Relaxed point defects in ZnS (F-43m)

Each is one defect in a periodic cell, named by the atoms that it adds and removes. Nearby atoms may have rearranged, and its site needn't be the most stable one. Unless it was free, the lattice is the bulk crystal's, which may come from another functional.

One interstitial S atom (S28Zn27, charge -1, atomic moments summing to 0.7 μB), relaxed in r2SCAN+rVV10:
55
Lattice="-8.0534 0 8.0534 0 8.0534 8.0534 -8.0534 8.0534 0" pbc="T T T"
Zn -2.693 2.694 0.03
Zn -5.44 5.413 0.063
Zn -8.022 5.411 2.647
Zn -2.659 0.119 2.664
Zn -5.387 2.695 2.695
Zn -0.029 2.693 2.694
Zn -2.69 5.381 2.692
Zn -5.415 7.983 2.675
S -4.035 4.031 4.037
S -6.74 6.699 4.057
S -9.383 9.419 4.059
Zn -5.419 0.117 5.419
Zn -8.049 2.696 5.384
Zn -2.695 2.697 5.388
Zn -5.387 5.37 5.389
Zn -0.055 5.406 5.43
Zn -2.678 7.985 5.412
Zn -8.076 8.054 5.391
Zn -5.36 10.71 5.369
S -6.736 4.032 6.737
S -9.416 6.694 6.719
S -4.055 6.7 6.744
S -6.726 9.379 6.731
S -9.398 12.073 6.733
S -12.075 9.412 6.754
Zn -5.387 2.693 8.046
Zn -2.647 5.408 8.022
Zn -8.072 0.05 8.067
Zn -8.067 5.384 8.077
Zn -10.743 8.049 8.063
Zn -5.392 8.051 8.08
Zn -8.066 10.733 8.069
S -12.036 12.082 9.198
S -9.404 4.027 9.408
S -12.086 6.703 9.397
S -6.702 6.685 9.431
S -14.766 9.405 9.42
S -9.401 9.376 9.408
S -4.054 9.417 9.386
S -6.733 12.073 9.406
S -9.402 14.803 9.402
Zn -8.057 8.046 10.743
Zn -10.773 10.702 10.766
Zn -13.364 13.479 10.816
S -9.198 12.087 12.033
S -9.393 6.704 12.089
S -12.098 9.118 12.094
S -6.752 9.413 12.078
S -12.078 12.107 12.106
S -12.087 15.109 12.099
S -14.979 12.081 12.152
Zn -10.805 13.493 13.386
S -9.421 9.408 14.764
S -14.789 14.807 14.787
S -12.152 12.092 14.998
